Relaxed structures: Fd-3m HfMo2(100) on C2221 Y3TaO7(010)

2 cells of HfMo2(100) on 1 of Y3TaO7(010), with [010] along [001]; the film is strained by −1.1% and −1.5% in the plane and +1.4% along its normal. The learned potential PET-MAD placed the film on the substrate, for up to three pairs of terminations. DFT then relaxed up to 6 Å on each side of the interface, with the rest of the substrate held and the rest of the film rigid, and the same atoms of each slab alone.

The interface (14 Hf, 28 Mo, 56 O, 8 Ta and 24 Y atoms), relaxed in r2SCAN+rVV10:
130
Lattice="7.4245 0 0 0 7.4513 0 0 0 50.4" pbc="T T F"
O 1.857 7.445 7.452
Y 1.898 1.614 8.731
Y 1.816 5.825 8.733
O 1.857 3.72 9.479
O 7.311 1.581 9.739
O 3.827 5.861 9.744
O 3.884 1.573 9.779
O 7.254 5.867 9.787
O 1.857 7.448 10.355
Ta 3.769 0.025 10.918
Ta 7.372 7.423 10.918
Y 0.109 3.518 11.001
Y 3.6 3.925 11.006
O 5.569 7.449 11.687
O 5.569 3.727 12.096
O 0.178 1.525 12.292
O 3.531 5.932 12.296
O 3.42 1.295 12.379
O 1.853 3.727 12.359
O 0.297 6.171 12.388
Y 5.521 1.727 13.394
Y 5.618 5.725 13.393
Y 1.804 1.944 13.76
Y 1.91 5.505 13.764
O 5.568 0 14.761
O 1.856 0 14.862
O 3.9 2.202 14.925
O 7.117 2.353 14.878
O 4.02 5.098 14.878
O 7.236 5.249 14.925
O 1.856 3.726 15.509
Y 3.712 0.195 16.213
Ta 0 3.718 16.213
Ta 3.712 3.733 16.213
Y 0 7.256 16.213
O 5.568 3.726 16.918
O 3.524 2.202 17.501
O 0.308 2.353 17.548
O 3.405 5.098 17.548
O 0.188 5.249 17.501
O 5.568 0 17.564
O 1.856 0 17.666
Y 5.622 1.991 18.646
Y 5.515 5.46 18.646
Y 1.91 1.735 19.014
Y 1.802 5.716 19.014
O 5.568 3.726 19.994
O 4.02 1.372 20.112
O 1.856 3.726 20.096
O 7.117 6.079 20.112
O 7.236 1.524 20.159
O 3.9 5.928 20.159
O 1.856 0 20.742
Ta 3.712 0.008 21.447
Y 0 3.531 21.447
Y 3.712 3.921 21.447
Ta 0 7.444 21.447
O 5.568 0 22.151
O 0.188 1.524 22.735
O 3.524 5.928 22.735
O 3.405 1.372 22.782
O 5.568 3.726 22.798
O 0.308 6.079 22.782
O 1.856 3.726 22.899
Y 5.598 5.675 23.817
Y 5.522 1.799 23.918
Y 1.915 5.438 24.249
Y 1.821 2.018 24.295
O 5.49 7.422 25.138
O 4 4.987 25.209
O 3.892 2.242 25.335
O 7.204 5.19 25.334
O 1.863 7.434 25.44
O 7.194 2.198 25.627
O 1.837 3.781 26.02
Y 7.271 7.247 26.427
Y 3.795 0.221 26.558
Ta 3.684 3.832 26.743
Ta 0.054 3.828 26.86
O 5.57 3.745 27.313
O 3.522 2.181 27.846
O 3.626 5.432 27.809
O 5.606 0.141 27.859
O 0.07 5.506 27.858
O 0.306 2.836 28.525
Y 5.477 2.024 28.884
Y 5.571 5.683 29.031
O 5.848 3.861 30.326
Hf 0.322 3.229 30.657
Hf 3.648 0.057 31.118
Mo 0.932 6.306 31.615
Mo 6.641 0.572 31.69
Mo 2.78 4.533 31.715
Mo 4.57 2.725 31.761
Hf 5.62 5.354 32.547
Hf 1.853 1.631 32.841
Mo 4.685 0.717 33.641
Mo 6.516 2.537 33.564
Mo 0.916 4.418 33.582
Mo 2.804 6.284 33.65
Hf 0.022 7.188 34.545
Hf 3.744 3.506 34.553
Mo 2.799 0.683 35.537
Mo 0.933 2.571 35.527
Mo 6.51 4.418 35.496
Mo 4.679 6.269 35.512
Hf 5.586 1.615 36.474
Hf 1.874 5.341 36.474
Mo 0.946 0.684 37.428
Mo 2.801 2.546 37.429
Mo 4.658 4.409 37.428
Mo 6.514 6.272 37.429
Hf 0.019 3.481 38.374
Hf 3.732 7.207 38.374
Mo 6.515 0.683 39.331
Mo 4.659 2.55 39.326
Mo 2.802 4.409 39.331
Mo 0.946 6.275 39.326
Hf 1.876 1.62 40.258
Hf 5.588 5.346 40.258
Mo 4.66 0.689 41.24
Mo 6.515 2.547 41.24
Mo 0.948 4.415 41.24
Mo 2.803 6.273 41.24
Hf 3.736 3.49 42.113
Hf 0.023 7.216 42.113
Mo 2.696 0.812 43.007
Mo 1.08 2.417 43.025
Mo 6.408 4.538 43.007
Mo 4.793 6.142 43.025

The strained slab of Fd-3m HfMo2(100) alone (14 Hf and 28 Mo atoms), relaxed in r2SCAN+rVV10:
42
Lattice="7.4245 0 0 0 7.4513 0 0 0 25.6" pbc="T T F"
Hf 7.38 3.407 6.769
Hf 3.787 7.252 6.776
Mo 2.781 4.392 7.447
Mo 0.94 6.247 7.445
Mo 6.601 0.58 7.516
Mo 4.568 2.627 7.515
Hf 1.865 1.597 8.484
Hf 5.577 5.323 8.483
Mo 4.658 0.674 9.374
Mo 6.49 2.514 9.369
Mo 0.934 4.389 9.399
Mo 2.794 6.255 9.399
Hf 3.711 3.466 10.322
Hf 0.014 7.176 10.322
Mo 2.789 0.662 11.3
Mo 0.934 2.529 11.299
Mo 6.506 4.389 11.298
Mo 4.644 6.25 11.3
Hf 5.574 1.595 12.254
Hf 1.861 5.32 12.254
Mo 0.933 0.663 13.207
Mo 2.789 2.526 13.208
Mo 4.645 4.389 13.207
Mo 6.501 6.251 13.208
Hf 0.007 3.461 14.154
Hf 3.719 7.186 14.154
Mo 6.502 0.662 15.111
Mo 4.646 2.529 15.105
Mo 2.79 4.388 15.111
Mo 0.934 6.255 15.105
Hf 1.863 1.6 16.037
Hf 5.575 5.325 16.037
Mo 4.647 0.668 17.02
Mo 6.503 2.527 17.019
Mo 0.935 4.394 17.02
Mo 2.791 6.252 17.019
Hf 3.723 3.469 17.892
Hf 0.011 7.195 17.892
Mo 2.683 0.792 18.787
Mo 1.068 2.396 18.804
Mo 6.396 4.517 18.787
Mo 4.78 6.122 18.804

The interface (14 Hf, 28 Mo, 56 O, 8 Ta and 24 Y atoms), relaxed in r2SCAN+rVV10:
130
Lattice="7.4245 0 0 0 7.4513 0 0 0 50.4" pbc="T T F"
O 1.857 7.445 7.447
Y 1.898 1.614 8.726
Y 1.816 5.825 8.728
O 1.857 3.72 9.474
O 7.311 1.581 9.733
O 3.827 5.861 9.739
O 3.884 1.573 9.773
O 7.254 5.867 9.781
O 1.857 7.448 10.35
Ta 3.769 0.025 10.912
Ta 7.372 7.423 10.913
Y 0.109 3.518 10.995
Y 3.6 3.925 11.001
O 5.569 7.449 11.681
O 5.569 3.727 12.091
O 0.178 1.525 12.286
O 3.531 5.932 12.291
O 3.42 1.295 12.374
O 1.853 3.727 12.354
O 0.297 6.171 12.383
Y 5.521 1.727 13.389
Y 5.618 5.725 13.387
Y 1.804 1.944 13.755
Y 1.91 5.505 13.759
O 5.568 0 14.755
O 1.856 0 14.857
O 3.9 2.202 14.92
O 7.117 2.353 14.873
O 4.02 5.098 14.873
O 7.236 5.249 14.92
O 1.856 3.726 15.503
Y 3.712 0.195 16.208
Ta 0 3.718 16.208
Ta 3.712 3.733 16.208
Y 0 7.256 16.208
O 5.568 3.726 16.913
O 3.524 2.202 17.496
O 0.308 2.353 17.543
O 3.405 5.098 17.543
O 0.188 5.249 17.496
O 5.568 0 17.559
O 1.856 0 17.661
Y 5.622 1.991 18.641
Y 5.515 5.46 18.641
Y 1.91 1.735 19.009
Y 1.802 5.716 19.009
O 5.568 3.726 19.989
O 4.02 1.372 20.106
O 1.856 3.726 20.09
O 7.117 6.079 20.106
O 7.236 1.524 20.153
O 3.9 5.928 20.153
O 1.856 0 20.737
Ta 3.712 0.008 21.441
Y 0 3.531 21.441
Y 3.712 3.921 21.441
Ta 0 7.444 21.441
O 5.568 0 22.146
O 0.188 1.524 22.729
O 3.524 5.928 22.729
O 3.405 1.372 22.776
O 5.568 3.726 22.793
O 0.308 6.079 22.776
O 1.856 3.726 22.894
Y 5.605 5.692 23.834
Y 5.521 1.772 23.906
Y 1.92 5.446 24.235
Y 1.819 2.011 24.269
O 5.51 7.438 25.117
O 4.014 5.036 25.27
O 1.871 7.441 25.309
O 3.906 2.236 25.383
O 7.221 5.216 25.366
O 7.191 2.209 25.643
O 1.852 3.768 25.948
Y 7.333 7.28 26.456
Y 3.708 0.187 26.602
Ta 3.692 3.776 26.709
Ta 0.08 3.821 26.808
O 5.576 3.782 27.315
O 5.579 0.068 27.8
O 3.42 2.177 27.936
O 3.409 5.341 27.864
O 0.223 5.528 27.908
O 0.548 2.904 28.45
Y 5.627 1.964 28.834
Y 5.441 5.669 29.031
Mo 1.867 6.345 29.106
Mo 2.013 1.21 29.366
O 5.967 3.825 30.075
Hf 0.465 3.599 30.667
Hf 3.99 0.172 31.103
Mo 6.958 0.803 31.545
Mo 1.242 6.53 31.528
Mo 3.092 4.719 31.629
Mo 4.843 2.965 31.667
Hf 5.865 5.626 32.634
Hf 2.123 1.856 32.661
Mo 6.785 2.778 33.479
Mo 1.201 4.643 33.538
Mo 4.976 0.978 33.588
Mo 3.077 6.496 33.621
Hf 4.008 3.731 34.502
Hf 0.302 7.443 34.472
Mo 6.79 4.655 35.441
Mo 3.074 0.939 35.471
Mo 1.21 2.793 35.453
Mo 4.952 6.525 35.479
Hf 5.867 1.861 36.421
Hf 2.154 5.587 36.421
Mo 1.226 0.93 37.375
Mo 3.082 2.792 37.376
Mo 4.938 4.655 37.375
Mo 6.794 6.518 37.376
Hf 0.307 3.72 38.314
Hf 4.019 7.445 38.314
Mo 4.942 2.79 39.24
Mo 1.23 6.515 39.24
Mo 6.788 0.934 39.297
Mo 3.076 4.659 39.297
Hf 2.163 1.854 40.201
Hf 5.875 5.579 40.201
Mo 4.927 0.928 41.197
Mo 6.794 2.799 41.195
Mo 1.215 4.654 41.197
Mo 3.082 6.524 41.195
Hf 4.038 3.697 41.951
Hf 0.326 7.423 41.951
Mo 3.076 0.928 42.727
Mo 6.788 4.654 42.727

The strained slab of Fd-3m HfMo2(100) alone (14 Hf and 28 Mo atoms), relaxed in r2SCAN+rVV10:
42
Lattice="7.4245 0 0 0 7.4513 0 0 0 26.88" pbc="T T F"
Mo 1.085 0.355 6.75
Mo 2.794 2.065 7.322
Hf 4.695 0.275 7.998
Hf 1.013 3.97 7.999
Mo 0.151 1.277 8.742
Mo 2.009 6.869 8.742
Mo 5.537 3.056 8.802
Mo 3.779 4.81 8.798
Hf 6.62 5.904 9.828
Hf 2.877 2.149 9.947
Mo 5.67 1.226 10.719
Mo 0.066 3.104 10.737
Mo 1.962 4.953 10.716
Mo 3.828 6.778 10.734
Hf 1.027 0.295 11.699
Hf 4.749 4.027 11.706
Mo 0.102 4.967 12.639
Mo 5.681 6.817 12.648
Mo 3.82 1.214 12.656
Mo 1.944 3.096 12.662
Hf 6.599 2.161 13.613
Hf 2.887 5.886 13.613
Mo 1.959 1.229 14.567
Mo 3.815 3.091 14.567
Mo 5.671 4.955 14.567
Mo 0.102 6.817 14.567
Hf 4.752 0.293 15.506
Hf 1.039 4.019 15.506
Mo 5.675 3.089 16.432
Mo 1.963 6.815 16.432
Mo 0.097 1.233 16.489
Mo 3.809 4.958 16.489
Hf 2.896 2.153 17.393
Hf 6.608 5.878 17.393
Mo 5.66 1.227 18.389
Mo 0.103 3.098 18.387
Mo 1.948 4.953 18.389
Mo 3.815 6.824 18.387
Hf 1.058 0.271 19.142
Hf 4.77 3.996 19.142
Mo 3.808 1.227 19.919
Mo 0.096 4.953 19.919

The interface (14 Hf, 28 Mo, 56 O, 8 Ta and 24 Y atoms), relaxed in r2SCAN+rVV10:
130
Lattice="7.4245 0 0 0 7.4513 0 0 0 50.4" pbc="T T F"
O 1.857 7.445 7.023
Y 1.898 1.614 8.302
Y 1.816 5.825 8.305
O 1.857 3.72 9.05
O 3.884 1.573 9.35
O 7.311 1.581 9.31
O 3.827 5.861 9.315
O 7.254 5.867 9.358
O 1.857 7.448 9.926
Ta 3.769 0.025 10.489
Ta 7.372 7.423 10.489
Y 0.109 3.518 10.572
Y 3.6 3.925 10.577
O 5.569 7.449 11.258
O 5.569 3.727 11.667
O 3.42 1.295 11.95
O 0.178 1.525 11.863
O 1.853 3.727 11.93
O 3.531 5.932 11.867
O 0.297 6.171 11.959
Y 5.521 1.727 12.965
Y 5.618 5.725 12.964
Y 1.804 1.944 13.331
Y 1.91 5.505 13.335
O 5.568 0 14.332
O 1.856 0 14.433
O 7.117 2.353 14.449
O 4.02 5.098 14.449
O 3.9 2.202 14.496
O 7.236 5.249 14.496
O 1.856 3.726 15.08
Y 3.712 0.195 15.784
Ta 0 3.718 15.784
Ta 3.712 3.733 15.784
Y 0 7.256 15.784
O 5.568 3.726 16.489
O 5.568 0 17.135
O 3.524 2.202 17.072
O 0.308 2.353 17.119
O 3.405 5.098 17.119
O 0.188 5.249 17.072
O 1.856 0 17.237
Y 5.622 1.991 18.217
Y 5.515 5.46 18.217
Y 1.91 1.735 18.585
Y 1.802 5.716 18.585
O 5.568 3.726 19.565
O 4.02 1.372 19.683
O 7.236 1.524 19.73
O 1.856 3.726 19.666
O 3.9 5.928 19.73
O 7.117 6.079 19.683
O 1.856 0 20.313
Ta 3.712 0.008 21.018
Y 0 3.531 21.018
Y 3.712 3.921 21.018
Ta 0 7.444 21.018
O 5.568 0 21.722
O 0.188 1.524 22.306
O 3.524 5.928 22.306
O 3.405 1.372 22.353
O 5.568 3.726 22.369
O 0.308 6.079 22.353
O 1.856 3.726 22.47
Y 5.515 1.78 23.433
Y 5.622 5.67 23.446
Y 1.803 2.012 23.839
Y 1.909 5.439 23.84
O 5.589 0.007 24.79
O 7.115 2.482 24.825
O 3.901 2.221 24.919
O 4.012 5.041 24.885
O 7.242 5.236 24.939
O 1.851 7.45 25.067
O 1.859 3.722 25.615
Y 3.825 0.215 26.125
Y 7.322 7.202 26.169
Ta 0.028 3.683 26.327
Ta 3.683 3.754 26.349
O 5.572 3.719 26.967
O 0.139 2.097 27.423
O 3.613 2.098 27.464
O 0.097 5.312 27.5
O 3.554 5.266 27.515
O 5.55 7.411 27.556
Y 5.597 1.925 28.482
Y 5.542 5.474 28.549
O 5.4 3.668 29.876
Mo 0.517 0.953 31.292
Mo 2.687 6.245 31.285
Mo 6.391 2.666 31.425
Mo 4.307 4.603 31.403
Hf 5.327 7.35 32.184
Hf 1.632 3.61 32.253
Mo 2.562 0.817 33.098
Mo 0.696 6.425 33.084
Mo 4.378 2.654 33.198
Mo 6.279 4.581 33.192
Hf 7.201 1.739 34.14
Hf 3.471 5.497 34.133
Mo 4.41 0.815 35.075
Mo 2.537 2.689 35.078
Mo 0.709 4.552 35.07
Mo 6.269 6.416 35.067
Hf 5.339 3.619 36.038
Hf 1.623 7.341 36.02
Mo 6.265 0.823 36.994
Mo 0.697 2.686 36.993
Mo 2.553 4.549 36.994
Mo 4.41 6.412 36.993
Hf 3.482 1.755 37.949
Hf 7.195 5.481 37.949
Mo 0.697 0.824 38.89
Mo 6.267 2.683 38.89
Mo 4.409 4.55 38.89
Mo 2.555 6.409 38.89
Hf 1.627 3.621 39.856
Hf 5.339 7.347 39.856
Mo 2.556 0.823 40.767
Mo 4.415 2.694 40.773
Mo 6.269 4.549 40.767
Mo 0.702 6.42 40.773
Hf 7.202 1.762 41.704
Hf 3.489 5.488 41.704
Mo 4.444 0.79 42.668
Mo 2.525 2.718 42.667
Mo 0.732 4.516 42.668
Mo 6.237 6.444 42.667
Hf 5.356 3.637 43.417
Hf 1.644 7.362 43.417

The strained slab of Fd-3m HfMo2(100) alone (14 Hf and 28 Mo atoms), relaxed in r2SCAN+rVV10:
42
Lattice="7.4245 0 0 0 7.4513 0 0 0 25.6" pbc="T T F"
Mo 6.404 2.522 6.703
Mo 2.692 6.248 6.703
Mo 0.533 0.973 6.854
Mo 4.246 4.698 6.853
Hf 1.613 3.61 7.641
Hf 5.326 7.336 7.641
Mo 2.567 0.822 8.525
Mo 4.391 2.654 8.525
Mo 6.279 4.548 8.525
Mo 0.679 6.38 8.525
Hf 7.184 1.745 9.531
Hf 3.472 5.471 9.531
Mo 4.402 0.812 10.464
Mo 2.541 2.679 10.474
Mo 0.69 4.538 10.464
Mo 6.254 6.405 10.474
Hf 5.327 3.609 11.43
Hf 1.615 7.335 11.43
Mo 6.257 0.812 12.386
Mo 0.689 2.675 12.385
Mo 2.545 4.538 12.386
Mo 4.402 6.401 12.385
Hf 3.474 1.744 13.341
Hf 7.186 5.47 13.341
Mo 0.689 0.813 14.282
Mo 6.259 2.672 14.282
Mo 4.401 4.539 14.282
Mo 2.547 6.397 14.282
Hf 1.619 3.61 15.247
Hf 5.331 7.336 15.247
Mo 2.548 0.812 16.159
Mo 4.407 2.683 16.165
Mo 6.261 4.538 16.159
Mo 0.694 6.409 16.165
Hf 7.194 1.751 17.096
Hf 3.481 5.477 17.096
Mo 4.436 0.779 18.06
Mo 2.517 2.707 18.058
Mo 0.724 4.505 18.06
Mo 6.229 6.433 18.058
Hf 5.348 3.626 18.809
Hf 1.636 7.351 18.809
